Relaxed structures: Fm-3m RbF(100) on Pm-3m KZnF3(100)

1 cell of RbF(100) on 1 of KZnF3(100), with [01-1] along [010]; the film is strained by +2.1% and +2.1% in the plane and −0.6% along its normal. The learned potential PET-MAD placed the film on the substrate, for up to three pairs of terminations. DFT then relaxed up to 6 Å on each side of the interface, with the rest of the substrate held and the rest of the film rigid, and the same atoms of each slab alone.

The interface (22 F, 5 K, 7 Rb and 5 Zn atoms), relaxed in r2SCAN+rVV10:
39
Lattice="4.0344 0 0 0 4.0344 0 0 0 50.4" pbc="T T F"
F 2.012 2.016 6.785
K 4.032 4.032 6.953
F 2.014 0 8.821
Zn 2.014 2.017 8.778
F 4.032 2.014 8.821
F 2.016 2.016 10.807
K 4.033 4.03 10.843
F 2.017 0 12.823
F 0 2.017 12.823
Zn 2.017 2.017 12.823
K 0 0 14.84
F 2.017 2.017 14.84
F 2.017 0 16.858
F 0 2.017 16.858
Zn 2.017 2.017 16.858
K 0 0 18.875
F 2.017 2.017 18.875
F 2.016 0.006 20.881
F 0.001 2.017 20.878
Zn 2.016 2.02 20.887
K 4.033 0.003 22.873
F 2.015 2.019 22.896
F 2.015 0.004 24.873
Zn 2.014 2.024 24.924
F 4.032 2.025 24.873
Rb 4.033 0.002 26.927
F 2.012 2.021 26.95
Rb 1.999 1.984 29.742
F 4.012 4.006 29.727
F 1.965 2 32.502
Rb 3.982 4.018 32.502
Rb 1.965 2 35.279
F 3.982 4.018 35.279
F 1.965 2 38.057
Rb 3.982 4.018 38.057
Rb 1.975 2.009 40.833
F 3.979 4.021 40.862
F 1.965 2 43.566
Rb 3.982 4.018 43.615

The strained slab of Fm-3m RbF(100) alone (7 F and 7 Rb atoms), relaxed in r2SCAN+rVV10:
14
Lattice="4.0344 0 0 0 4.0344 0 0 0 30.24" pbc="T T F"
F 1.964 2.002 6.833
Rb 3.981 4.019 6.783
F 3.98 4.02 9.541
Rb 1.964 2.001 9.571
F 1.965 2 12.344
Rb 3.982 4.018 12.344
Rb 1.965 2 15.122
F 3.982 4.018 15.122
F 1.965 2 17.899
Rb 3.982 4.018 17.899
Rb 1.975 2.009 20.675
F 3.979 4.021 20.705
F 1.965 2 23.409
Rb 3.982 4.018 23.457

The interface (22 F, 5 K, 7 Rb and 5 Zn atoms), relaxed in r2SCAN+rVV10:
39
Lattice="4.0344 0 0 0 4.0344 0 0 0 51.2" pbc="T T F"
Zn 2.01 2.018 6.928
F 4.028 2.02 6.863
F 2.008 4.033 6.861
K 4.029 4.034 8.847
F 2.013 2.017 8.915
F 2.013 0.002 10.927
Zn 2.013 2.019 10.93
F 4.03 2.017 10.925
K 0 0 12.94
F 2.017 2.017 12.94
F 2.017 0 14.957
F 0 2.017 14.957
Zn 2.017 2.017 14.957
K 0 0 16.975
F 2.017 2.017 16.975
F 2.017 0 18.992
F 0 2.017 18.992
Zn 2.017 2.017 18.992
F 2.022 2.017 21.005
K 0.004 4.034 20.986
F 2.023 0.002 23
F 0.005 2.015 22.999
Zn 2.022 2.018 23.032
K 0.006 4.03 24.909
F 2.026 2.02 25.021
F 0.011 4.029 27.613
Rb 2.033 2.008 27.705
Rb 0.027 0.034 30.441
F 2.046 2.056 30.46
F 0.051 0.061 33.226
Rb 2.068 2.078 33.226
Rb 0.051 0.061 36.004
F 2.068 2.078 36.004
F 0.051 0.061 38.781
Rb 2.068 2.078 38.781
Rb 0.061 0.07 41.557
F 2.066 2.082 41.587
F 0.051 0.06 44.291
Rb 2.068 2.079 44.34
